Relaxed structures: P63/mcm Ti5Si3(0001) on Fm-3m PbSe(111)

2 cells of Ti5Si3(0001) on 6 of PbSe(111), with [11-20] along [11-2]; the film is strained by +1.2% and +1.2% in the plane and −0.4% along its normal. The learned potential PET-MAD placed the film on the substrate, for up to three pairs of terminations. DFT then relaxed up to 6 Å on each side of the interface, with the rest of the substrate held and the rest of the film rigid, and the same atoms of each slab alone.

The interface (42 Pb, 42 Se, 30 Si and 50 Ti atoms), relaxed in r2SCAN+rVV10:
164
Lattice="-6.5178 -3.763 0 6.5178 -11.2891 0 0 0 50.4" pbc="T T F"
Pb 2.068 -8.842 6.591
Pb -0.104 -5.079 6.591
Pb -2.277 -1.316 6.591
Se 4.255 -10.086 7.967
Se 2.083 -6.323 7.967
Se -0.09 -2.56 7.967
Se 2.237 -13.753 8.086
Se 0.064 -9.99 8.086
Se -2.109 -6.227 8.086
Pb 2.114 -11.316 9.766
Pb -0.058 -7.553 9.766
Pb -2.231 -3.79 9.766
Pb 4.334 -7.538 9.903
Pb 2.162 -3.776 9.903
Pb -0.011 -0.013 9.903
Se -0.051 -12.574 11.591
Se -2.224 -8.81 11.591
Se -4.397 -5.048 11.591
Se 4.399 -12.51 11.659
Se 2.226 -8.747 11.659
Se 0.054 -4.984 11.659
Pb 0 -10.035 13.401
Pb 4.345 -10.035 13.401
Pb -2.173 -6.272 13.401
Pb 2.173 -6.272 13.401
Pb -4.345 -2.509 13.401
Pb 0 -2.509 13.401
Se 2.173 -11.289 15.175
Se 0 -7.526 15.175
Se 4.345 -7.526 15.175
Se -2.173 -3.763 15.175
Se 2.173 -3.763 15.175
Se 0 0 15.175
Pb 0 -12.543 16.949
Pb -2.173 -8.78 16.949
Pb 2.173 -8.78 16.949
Pb -4.345 -5.017 16.949
Pb 0 -5.017 16.949
Pb -2.173 -1.254 16.949
Se 0 -10.035 18.723
Se 4.345 -10.035 18.723
Se -2.173 -6.272 18.723
Se 2.173 -6.272 18.723
Se -4.345 -2.509 18.723
Se 0 -2.509 18.723
Pb 2.173 -11.289 20.497
Pb 0 -7.526 20.497
Pb 4.345 -7.526 20.497
Pb -2.173 -3.763 20.497
Pb 2.173 -3.763 20.497
Pb 0 0 20.497
Se 0 -12.543 22.271
Se -2.173 -8.78 22.271
Se 2.173 -8.78 22.271
Se -4.345 -5.017 22.271
Se 0 -5.017 22.271
Se -2.173 -1.254 22.271
Pb 0 -10.035 24.045
Pb 4.345 -10.035 24.045
Pb -2.173 -6.272 24.045
Pb 2.173 -6.272 24.045
Pb -4.345 -2.509 24.045
Pb 0 -2.509 24.045
Se 4.307 -7.577 25.737
Se -4.256 -7.453 25.671
Se -0.005 -7.516 25.781
Se 2.115 -11.368 25.884
Se 6.391 -11.271 25.905
Se -2.227 -3.688 25.94
Pb 0.261 -5.066 27.431
Pb 4.296 -12.454 27.619
Pb -0.16 -12.268 27.64
Pb -1.908 -9.041 27.641
Pb -4.24 -5.134 27.573
Pb 1.6 -9.129 27.811
Se -1.899 -6.293 28.775
Se 2.029 -11.406 29.915
Se 5.85 -10.801 29.873
Se 3.692 -7.665 29.931
Se 1.832 -3.736 29.978
Pb 1.008 -6.622 30.203
Se -3.705 -3.677 30.281
Pb -0.852 -2.534 30.597
Pb -0.507 -9.623 30.718
Ti 3.785 -9.955 31.002
Ti -2.854 -6.092 31.062
Ti -0.07 -14.665 32.415
Ti 1.569 -11.758 32.472
Ti 3.228 -7.136 32.502
Ti 1.548 -4.323 32.46
Si -0.946 -12.271 32.633
Si -2.425 -8.414 32.56
Si -1.018 -4.769 32.614
Si 4.07 -12.221 32.656
Si 1.616 -9.097 32.68
Si -4.966 -5.418 32.742
Ti -3.387 -3.367 32.683
Ti -0.03 -7.098 32.768
Ti -0.658 -2.445 33.626
Ti -0.616 -9.932 33.662
Ti 3.759 -9.943 33.702
Ti -2.777 -6.184 33.761
Si 5.513 -11.445 34.971
Si 1.572 -10.727 34.995
Ti -3.345 -9.017 35.04
Si 4.157 -7.676 35.004
Si 1.54 -3.21 34.968
Ti -0.026 -12.799 35.066
Ti 3.181 -12.772 35.085
Ti 1.567 -8.032 35.089
Si -1.024 -7.686 35.116
Ti -0.06 -5.263 35.073
Ti -4.952 -4.296 35.11
Si -2.377 -3.913 35.073
Ti -0.599 -9.972 36.293
Ti 3.749 -9.96 36.296
Ti -2.805 -6.195 36.319
Ti -0.607 -2.417 36.29
Ti -0.055 -14.652 37.587
Si -0.993 -12.246 37.586
Si 4.12 -12.244 37.585
Ti 1.557 -11.843 37.585
Si 1.561 -9.148 37.586
Si -2.398 -8.481 37.585
Ti -0.055 -7.126 37.587
Ti 3.195 -7.142 37.585
Si -4.957 -5.385 37.586
Si -0.993 -4.72 37.586
Ti 1.557 -4.316 37.585
Ti -3.323 -3.379 37.585
Ti -0.61 -9.958 38.855
Ti 3.733 -9.958 38.858
Ti -2.785 -6.195 38.858
Ti -0.61 -2.432 38.855
Ti -0.073 -12.785 40.124
Ti 3.189 -12.776 40.122
Si 5.53 -11.457 40.098
Si 1.539 -10.765 40.1
Ti -3.329 -9.013 40.122
Ti 1.569 -8.077 40.123
Si -0.987 -7.694 40.098
Si 4.135 -7.654 40.098
Ti -0.073 -5.259 40.124
Ti -4.949 -4.314 40.123
Si -2.383 -3.89 40.098
Si 1.539 -3.239 40.1
Ti 3.733 -9.958 41.385
Ti -2.785 -6.195 41.385
Ti -0.612 -9.958 41.546
Ti -0.612 -2.432 41.546
Ti -0.056 -14.631 42.475
Ti 1.577 -11.873 42.474
Ti -0.056 -7.105 42.475
Ti 3.154 -7.136 42.471
Ti 1.577 -4.347 42.474
Ti -3.364 -3.373 42.471
Si -1.018 -12.26 42.697
Si 4.111 -12.221 42.696
Si 1.584 -9.156 42.694
Si -2.407 -8.458 42.696
Si -4.933 -5.394 42.694
Si -1.018 -4.734 42.697
Ti 3.732 -9.958 43.843
Ti -2.786 -6.195 43.843

The strained slab of P63/mcm Ti5Si3(0001) alone (30 Si and 50 Ti atoms), relaxed in r2SCAN+rVV10:
80
Lattice="-6.5178 -3.763 0 6.5178 -11.2891 0 0 0 25.6" pbc="T T F"
Ti 3.723 -9.952 6.522
Ti -2.795 -6.189 6.522
Si -0.99 -12.261 7.637
Si 4.067 -12.244 7.63
Si 1.56 -9.111 7.637
Si -2.451 -8.481 7.63
Si -4.957 -5.348 7.637
Si -0.991 -4.735 7.637
Ti -0.129 -14.667 7.903
Ti 1.561 -11.794 7.895
Ti 3.208 -7.161 7.908
Ti -0.129 -7.141 7.903
Ti 1.561 -4.267 7.895
Ti -3.31 -3.398 7.908
Ti -0.629 -9.948 8.812
Ti -0.629 -2.422 8.812
Ti 3.724 -9.954 8.976
Ti -2.794 -6.191 8.976
Ti -0.087 -12.776 10.233
Ti 3.19 -12.763 10.23
Ti -3.327 -9 10.23
Ti 1.554 -8.074 10.23
Ti -0.087 -5.25 10.233
Ti -4.964 -4.311 10.23
Si 5.513 -11.449 10.289
Si 1.526 -10.747 10.281
Si -1.004 -7.686 10.289
Si 4.129 -7.655 10.288
Si -2.388 -3.892 10.287
Si 1.526 -3.221 10.281
Ti -0.624 -9.95 11.526
Ti 3.719 -9.954 11.514
Ti -2.799 -6.191 11.514
Ti -0.624 -2.424 11.526
Ti -0.071 -14.646 12.801
Si -1.009 -12.24 12.8
Si 4.104 -12.238 12.799
Ti 1.541 -11.836 12.799
Si 1.545 -9.141 12.8
Si -2.414 -8.475 12.799
Ti -0.071 -7.12 12.801
Ti 3.179 -7.136 12.799
Si -4.973 -5.378 12.8
Si -1.009 -4.714 12.8
Ti 1.541 -4.31 12.799
Ti -3.339 -3.373 12.799
Ti -0.626 -9.952 14.069
Ti 3.717 -9.951 14.072
Ti -2.801 -6.188 14.072
Ti -0.626 -2.425 14.069
Ti -0.089 -12.778 15.338
Ti 3.173 -12.769 15.336
Si 5.514 -11.45 15.312
Si 1.523 -10.758 15.314
Ti -3.345 -9.006 15.336
Ti 1.553 -8.071 15.338
Si -1.003 -7.687 15.312
Si 4.119 -7.647 15.312
Ti -0.089 -5.252 15.338
Ti -4.965 -4.308 15.338
Si -2.399 -3.884 15.312
Si 1.523 -3.232 15.314
Ti 3.717 -9.951 16.599
Ti -2.801 -6.188 16.599
Ti -0.628 -9.952 16.76
Ti -0.628 -2.426 16.76
Ti -0.072 -14.625 17.689
Ti 1.561 -11.867 17.688
Ti -0.072 -7.099 17.689
Ti 3.138 -7.129 17.685
Ti 1.561 -4.34 17.688
Ti -3.38 -3.366 17.685
Si -1.034 -12.253 17.912
Si 4.095 -12.214 17.91
Si 1.568 -9.15 17.908
Si -2.423 -8.451 17.91
Si -4.949 -5.387 17.908
Si -1.034 -4.727 17.912
Ti 3.716 -9.951 19.057
Ti -2.802 -6.188 19.057

The interface (42 Pb, 42 Se, 30 Si and 50 Ti atoms), relaxed in r2SCAN+rVV10:
164
Lattice="-6.5178 -3.763 0 6.5178 -11.2891 0 0 0 50.4" pbc="T T F"
Pb 2.068 -8.842 6.77
Pb -0.104 -5.079 6.77
Pb -2.277 -1.316 6.77
Se 4.255 -10.086 8.145
Se 2.083 -6.323 8.145
Se -0.09 -2.56 8.145
Se 2.237 -13.753 8.264
Se 0.064 -9.99 8.264
Se -2.109 -6.227 8.264
Pb 2.114 -11.316 9.944
Pb -0.058 -7.553 9.944
Pb -2.231 -3.79 9.944
Pb 4.334 -7.538 10.082
Pb 2.162 -3.776 10.082
Pb -0.011 -0.013 10.082
Se -0.051 -12.574 11.77
Se 4.399 -12.51 11.838
Se -2.224 -8.81 11.77
Se 2.226 -8.747 11.838
Se -4.397 -5.048 11.77
Se 0.054 -4.984 11.838
Pb 0 -10.035 13.58
Pb 4.345 -10.035 13.58
Pb -2.173 -6.272 13.58
Pb 2.173 -6.272 13.58
Pb -4.345 -2.509 13.58
Pb 0 -2.509 13.58
Se 2.173 -11.289 15.354
Se 0 -7.526 15.354
Se 4.345 -7.526 15.354
Se -2.173 -3.763 15.354
Se 2.173 -3.763 15.354
Se 0 0 15.354
Pb 0 -12.543 17.128
Pb -2.173 -8.78 17.128
Pb 2.173 -8.78 17.128
Pb -4.345 -5.017 17.128
Pb 0 -5.017 17.128
Pb -2.173 -1.254 17.128
Se 0 -10.035 18.902
Se 4.345 -10.035 18.902
Se -2.173 -6.272 18.902
Se 2.173 -6.272 18.902
Se -4.345 -2.509 18.902
Se 0 -2.509 18.902
Pb 2.173 -11.289 20.676
Pb 0 -7.526 20.676
Pb 4.345 -7.526 20.676
Pb -2.173 -3.763 20.676
Pb 2.173 -3.763 20.676
Pb 0 0 20.676
Se 0 -12.543 22.45
Se -2.173 -8.78 22.45
Se 2.173 -8.78 22.45
Se -4.345 -5.017 22.45
Se 0 -5.017 22.45
Se -2.173 -1.254 22.45
Pb 0 -10.035 24.223
Pb 4.345 -10.035 24.223
Pb -2.173 -6.272 24.223
Pb 2.173 -6.272 24.223
Pb -4.345 -2.509 24.223
Pb 0 -2.509 24.223
Se 2.19 -11.278 25.996
Se 6.483 -11.267 25.985
Se 4.346 -7.565 25.985
Se -4.32 -7.51 25.993
Se -0.023 -7.526 25.982
Se -2.184 -3.781 25.981
Pb -2.165 -8.902 27.739
Pb -4.448 -4.948 27.737
Pb 0.121 -12.471 27.793
Pb 2.161 -8.75 27.846
Pb 0.046 -4.99 27.803
Pb -2.153 -1.278 27.847
Se -2.246 -6.312 29.065
Se 4.437 -9.981 29.163
Se 2.12 -13.725 29.632
Se 0.034 -10.112 29.633
Se 2.202 -6.261 29.633
Se 0.023 -2.486 29.632
Pb -0.774 -7.283 31.299
Pb -2.353 -4.542 31.296
Pb 3.295 -10.632 31.463
Ti 2.25 -13.745 32.085
Ti 0.078 -9.984 32.085
Ti 2.004 -6.331 32.066
Ti -0.141 -2.615 32.065
Si -2.25 -10.867 33.354
Si -6.198 -4.029 33.354
Si 1.742 -4.004 33.38
Si 1.621 -11.6 33.618
Ti -0.639 -12.904 33.675
Ti 4.271 -11.965 33.725
Ti 2.63 -9.122 33.725
Ti -2.226 -8.199 33.728
Si 0.403 -7.798 33.73
Ti -3.875 -5.342 33.727
Ti -0.559 -5.332 33.679
Si -2.213 -3.267 33.728
Ti -0.129 -10.076 34.795
Ti 2.149 -6.245 34.792
Ti -4.453 -2.588 34.795
Ti 0.004 -2.53 34.792
Si 0.319 -12.351 36.077
Ti 2.64 -11.011 36.109
Ti 5.91 -11.012 36.072
Si 1.689 -8.568 36.1
Ti 4.274 -8.178 36.072
Ti -3.882 -7.25 36.055
Ti -0.63 -7.219 36.136
Si 0.33 -4.819 36.133
Ti -2.229 -4.449 36.136
Si -2.237 -1.767 36.1
Si -2.237 -9.253 36.152
Si -4.794 -4.824 36.152
Ti 2.098 -13.814 37.381
Ti -0.059 -10.078 37.381
Ti 2.11 -6.304 37.384
Ti -0.067 -2.534 37.383
Ti -0.622 -12.89 38.648
Ti 4.285 -11.95 38.646
Si 1.723 -11.54 38.646
Si -2.236 -10.875 38.647
Ti 2.657 -9.119 38.646
Ti -2.233 -8.187 38.646
Si 0.321 -7.775 38.647
Ti -3.861 -5.356 38.646
Ti -0.622 -5.364 38.648
Si -6.197 -4.012 38.647
Si 1.723 -4.013 38.646
Si -2.236 -3.349 38.647
Ti 2.108 -13.827 39.925
Ti -0.063 -10.062 39.925
Ti 2.108 -6.301 39.925
Ti -0.063 -2.535 39.925
Ti 2.666 -10.995 41.146
Ti 5.896 -10.996 41.147
Ti 4.282 -8.194 41.148
Ti -3.852 -7.232 41.146
Ti -0.622 -7.233 41.147
Ti -2.235 -4.431 41.148
Si 0.335 -12.342 41.183
Si -2.238 -9.268 41.183
Si 1.71 -8.578 41.187
Si -4.808 -4.815 41.187
Si 0.335 -4.816 41.183
Si -2.238 -1.742 41.183
Ti 2.11 -13.825 42.611
Ti -0.065 -10.062 42.609
Ti 2.11 -6.299 42.611
Ti -0.065 -2.535 42.609
Ti 4.282 -11.899 43.55
Ti -2.235 -8.136 43.55
Ti -0.643 -12.902 43.553
Ti 2.692 -9.144 43.553
Si 0.292 -7.758 43.649
Ti -3.826 -5.381 43.553
Ti -0.643 -5.376 43.553
Si -6.226 -3.994 43.649
Si 1.754 -11.521 43.65
Si -2.237 -10.906 43.655
Si 1.754 -3.995 43.65
Si -2.237 -3.38 43.655

The strained slab of P63/mcm Ti5Si3(0001) alone (30 Si and 50 Ti atoms), relaxed in r2SCAN+rVV10:
80
Lattice="-6.5178 -3.763 0 6.5178 -11.2891 0 0 0 25.6" pbc="T T F"
Ti -0.071 -10.05 7.122
Ti 2.113 -6.307 7.122
Ti -4.405 -2.544 7.122
Ti -0.071 -2.524 7.122
Si 1.739 -11.527 8.229
Si 1.739 -4.001 8.229
Si -2.241 -10.883 8.255
Si 0.307 -7.77 8.255
Si -6.21 -4.007 8.255
Si -2.241 -3.357 8.255
Ti -0.541 -12.843 8.539
Ti 4.274 -11.998 8.527
Ti 2.599 -9.096 8.527
Ti -2.244 -8.235 8.527
Ti -3.919 -5.333 8.527
Ti -0.541 -5.317 8.539
Ti 2.096 -13.82 9.594
Ti -0.068 -10.072 9.594
Ti 2.096 -6.294 9.594
Ti -0.068 -2.546 9.594
Ti 2.621 -11.018 10.874
Ti 5.904 -11.007 10.884
Si -2.247 -9.255 10.941
Si 1.714 -8.59 10.941
Ti 4.273 -8.181 10.884
Ti -3.896 -7.255 10.874
Ti -0.613 -7.244 10.884
Si -4.804 -4.827 10.941
Ti -2.245 -4.418 10.884
Si -2.247 -1.729 10.941
Si 0.303 -12.356 10.96
Si 0.303 -4.83 10.96
Ti 2.101 -13.828 12.171
Ti -0.073 -10.063 12.171
Ti 2.101 -6.302 12.171
Ti -0.073 -2.537 12.171
Ti -0.63 -12.892 13.453
Ti 4.276 -11.952 13.451
Si 1.715 -11.541 13.451
Si -2.245 -10.877 13.452
Ti 2.648 -9.121 13.451
Ti -2.241 -8.189 13.451
Si 0.312 -7.777 13.452
Ti -3.87 -5.358 13.451
Ti -0.63 -5.366 13.453
Si -6.205 -4.014 13.452
Si 1.715 -4.015 13.451
Si -2.245 -3.351 13.452
Ti 2.1 -13.829 14.73
Ti -0.072 -10.063 14.73
Ti 2.1 -6.303 14.73
Ti -0.072 -2.537 14.73
Si 0.326 -12.343 15.988
Ti 2.657 -10.996 15.951
Ti 5.887 -10.998 15.951
Si -2.246 -9.27 15.988
Si 1.701 -8.579 15.992
Ti 4.274 -8.196 15.953
Ti -3.861 -7.233 15.951
Ti -0.63 -7.235 15.951
Si -4.816 -4.816 15.992
Si 0.326 -4.817 15.988
Ti -2.244 -4.433 15.953
Si -2.246 -1.744 15.988
Ti 2.102 -13.826 17.416
Ti -0.074 -10.063 17.414
Ti 2.102 -6.3 17.416
Ti -0.074 -2.537 17.414
Ti -0.651 -12.903 18.358
Ti 4.274 -11.9 18.355
Ti 2.683 -9.146 18.358
Ti -2.244 -8.137 18.355
Ti -3.835 -5.383 18.358
Ti -0.651 -5.377 18.358
Si 1.746 -11.522 18.455
Si -2.245 -10.908 18.459
Si 0.283 -7.759 18.454
Si -6.235 -3.996 18.454
Si 1.746 -3.996 18.455
Si -2.245 -3.382 18.459

The interface (42 Pb, 42 Se, 30 Si and 50 Ti atoms), relaxed in r2SCAN+rVV10:
164
Lattice="-6.5178 -3.763 0 6.5178 -11.2891 0 0 0 50.4" pbc="T T F"
Pb 2.068 -8.842 6.787
Pb -0.104 -5.079 6.787
Pb -2.277 -1.316 6.787
Se 4.255 -10.086 8.163
Se 2.083 -6.323 8.163
Se -0.09 -2.56 8.163
Se 2.237 -13.753 8.281
Se 0.064 -9.99 8.281
Se -2.109 -6.227 8.281
Pb 2.114 -11.316 9.961
Pb -0.058 -7.553 9.961
Pb -2.231 -3.79 9.961
Pb 4.334 -7.538 10.099
Pb 2.162 -3.776 10.099
Pb -0.011 -0.013 10.099
Se -0.051 -12.574 11.787
Se -2.224 -8.81 11.787
Se -4.397 -5.048 11.787
Se 4.399 -12.51 11.855
Se 2.226 -8.747 11.855
Se 0.054 -4.984 11.855
Pb 0 -10.035 13.597
Pb 4.345 -10.035 13.597
Pb -2.173 -6.272 13.597
Pb 2.173 -6.272 13.597
Pb -4.345 -2.509 13.597
Pb 0 -2.509 13.597
Se 2.173 -11.289 15.371
Se 0 -7.526 15.371
Se 4.345 -7.526 15.371
Se -2.173 -3.763 15.371
Se 2.173 -3.763 15.371
Se 0 0 15.371
Pb 0 -12.543 17.145
Pb -2.173 -8.78 17.145
Pb 2.173 -8.78 17.145
Pb -4.345 -5.017 17.145
Pb 0 -5.017 17.145
Pb -2.173 -1.254 17.145
Se 0 -10.035 18.919
Se 4.345 -10.035 18.919
Se -2.173 -6.272 18.919
Se 2.173 -6.272 18.919
Se -4.345 -2.509 18.919
Se 0 -2.509 18.919
Pb 2.173 -11.289 20.693
Pb 0 -7.526 20.693
Pb 4.345 -7.526 20.693
Pb -2.173 -3.763 20.693
Pb 2.173 -3.763 20.693
Pb 0 0 20.693
Se 0 -12.543 22.467
Se -2.173 -8.78 22.467
Se 2.173 -8.78 22.467
Se -4.345 -5.017 22.467
Se 0 -5.017 22.467
Se -2.173 -1.254 22.467
Pb 0 -10.035 24.241
Pb 4.345 -10.035 24.241
Pb -2.173 -6.272 24.241
Pb 2.173 -6.272 24.241
Pb -4.345 -2.509 24.241
Pb 0 -2.509 24.241
Se 2.201 -11.271 25.823
Se -0.013 -7.531 26.008
Se -2.184 -3.759 26.021
Se -2.211 -11.219 26.101
Se -6.457 -3.828 26.083
Se 2.093 -3.812 26.09
Pb 0.074 -12.524 27.718
Pb 4.392 -12.373 27.797
Pb -2.243 -8.794 27.812
Pb 2.317 -8.823 27.843
Pb -4.391 -5.076 27.828
Pb 0.058 -4.981 27.82
Se 2.252 -6.44 29.484
Se -0.126 -2.37 29.478
Se 4.607 -9.831 29.611
Se -0.453 -10.308 29.77
Pb 2.19 -11.396 29.95
Se -4.991 -2.901 29.874
Pb -0.357 -7.429 30.435
Pb -2.319 -4.082 30.436
Se -3.899 -7.257 30.604
Ti 2.184 -5.67 32.07
Ti 0.522 -2.8 32.072
Ti 2.077 -13.292 32.242
Ti 0.42 -10.367 32.215
Ti 3.858 -10.306 32.165
Si 2.133 -8.417 32.327
Si -1.891 -1.468 32.314
Si -0.412 -12.773 32.386
Si -0.309 -5.19 32.403
Si -1.848 -9.052 32.559
Ti -2.728 -6.59 32.607
Si -4.423 -4.612 32.587
Ti 6.416 -11.324 33.396
Ti 4.27 -7.587 33.399
Ti -0.025 -7.521 33.397
Ti -2.185 -3.785 33.4
Si -0.461 -9.818 34.713
Si 4.705 -9.825 34.732
Si 2.151 -6.744 34.722
Si -4.392 -3.024 34.726
Si -0.419 -2.293 34.728
Ti 3.756 -12.263 34.814
Ti 2.124 -9.428 34.82
Ti 0.56 -4.696 34.841
Ti 0.516 -12.248 34.855
Ti -2.757 -8.453 34.9
Si -1.755 -6.032 34.916
Ti -4.351 -5.699 34.914
Ti 6.475 -11.305 36.058
Ti 0.006 -7.56 36.058
Ti 4.313 -7.551 36.058
Ti -2.198 -3.743 36.06
Ti 2.154 -13.189 37.351
Si -0.408 -12.778 37.351
Ti 0.526 -10.358 37.351
Ti 3.765 -10.366 37.353
Si -1.81 -9.014 37.352
Si 2.151 -8.351 37.352
Ti -2.753 -6.603 37.353
Ti 2.154 -5.662 37.351
Si -0.408 -5.252 37.351
Si -4.367 -4.588 37.352
Ti 0.526 -2.832 37.351
Si -1.81 -1.488 37.352
Ti -0.023 -7.539 38.626
Ti 4.323 -7.537 38.625
Ti -2.195 -3.774 38.625
Ti -0.023 -0.012 38.626
Ti 0.521 -12.243 39.894
Ti 3.781 -12.245 39.893
Si -0.404 -9.826 39.854
Si 4.706 -9.826 39.852
Ti 2.151 -9.417 39.896
Ti -2.737 -8.482 39.893
Si 2.149 -6.726 39.853
Si -1.812 -6.064 39.852
Ti -4.366 -5.654 39.896
Ti 0.521 -4.717 39.894
Si -4.369 -2.963 39.853
Si -0.404 -2.3 39.854
Ti -0.022 -7.538 41.194
Ti 4.323 -7.536 41.193
Ti -2.195 -3.773 41.193
Ti -0.022 -0.012 41.194
Ti 2.153 -13.171 42.261
Ti 0.527 -10.361 42.262
Ti 3.774 -10.361 42.261
Ti -2.744 -6.598 42.261
Ti 2.153 -5.645 42.261
Ti 0.527 -2.835 42.262
Si -0.413 -12.781 42.501
Si -1.801 -9.017 42.499
Si 2.15 -8.334 42.504
Si -0.413 -5.255 42.501
Si -4.367 -4.571 42.504
Si -1.801 -1.491 42.499
Ti 6.491 -11.299 43.66
Ti -0.027 -7.536 43.66
Ti 4.326 -7.533 43.66
Ti -2.192 -3.77 43.66

The strained slab of P63/mcm Ti5Si3(0001) alone (30 Si and 50 Ti atoms), relaxed in r2SCAN+rVV10:
80
Lattice="-6.5178 -3.763 0 6.5178 -11.2891 0 0 0 25.6" pbc="T T F"
Si -0.346 -12.743 7.056
Si -1.866 -8.985 7.07
Si 2.148 -8.413 7.068
Si -0.346 -5.217 7.056
Si -4.369 -4.65 7.068
Si -1.866 -1.459 7.069
Ti 2.152 -13.234 7.24
Ti 0.478 -10.334 7.24
Ti 3.829 -10.333 7.234
Ti -2.689 -6.57 7.234
Ti 2.152 -5.707 7.24
Ti 0.478 -2.808 7.24
Ti 6.491 -11.294 8.158
Ti -0.027 -7.531 8.158
Ti 4.327 -7.547 8.158
Ti -2.19 -3.784 8.158
Ti 0.518 -12.245 9.619
Ti 3.765 -12.236 9.616
Si -0.437 -9.81 9.609
Si 4.726 -9.815 9.614
Ti 2.148 -9.437 9.615
Ti -2.753 -8.473 9.616
Si 2.149 -6.763 9.609
Si -1.791 -6.052 9.614
Ti -4.369 -5.673 9.615
Ti 0.518 -4.719 9.619
Si -4.369 -3 9.609
Si -0.437 -2.284 9.609
Ti 6.49 -11.303 10.868
Ti -0.028 -7.54 10.868
Ti 4.32 -7.543 10.868
Ti -2.198 -3.78 10.868
Ti 2.151 -13.191 12.148
Si -0.411 -12.781 12.147
Ti 0.522 -10.36 12.147
Ti 3.762 -10.368 12.15
Si -1.813 -9.016 12.148
Si 2.148 -8.353 12.148
Ti -2.756 -6.605 12.15
Ti 2.151 -5.665 12.148
Si -0.411 -5.255 12.147
Si -4.37 -4.59 12.148
Ti 0.522 -2.834 12.147
Si -1.813 -1.49 12.148
Ti -0.026 -7.541 13.422
Ti 4.32 -7.54 13.421
Ti -2.198 -3.776 13.421
Ti -0.026 -0.015 13.422
Si 4.703 -9.829 14.648
Si 2.146 -6.728 14.65
Si -1.815 -6.066 14.648
Si -4.372 -2.965 14.65
Ti 0.518 -12.245 14.691
Ti 3.778 -12.247 14.69
Si -0.408 -9.829 14.65
Ti 2.148 -9.419 14.693
Ti -2.74 -8.484 14.69
Ti -4.37 -5.656 14.693
Ti 0.518 -4.719 14.691
Si -0.408 -2.303 14.65
Ti -0.025 -7.541 15.991
Ti 4.32 -7.539 15.99
Ti -2.198 -3.776 15.99
Ti -0.025 -0.015 15.991
Ti 2.15 -13.174 17.057
Ti 0.523 -10.364 17.058
Ti 3.77 -10.363 17.058
Ti -2.747 -6.6 17.058
Ti 2.15 -5.648 17.057
Ti 0.523 -2.838 17.058
Si -0.417 -12.783 17.298
Si -1.804 -9.02 17.296
Si 2.147 -8.337 17.3
Si -0.417 -5.257 17.298
Si -4.371 -4.574 17.3
Si -1.804 -1.493 17.296
Ti 6.487 -11.302 18.456
Ti -0.03 -7.539 18.456
Ti 4.322 -7.536 18.456
Ti -2.196 -3.773 18.456
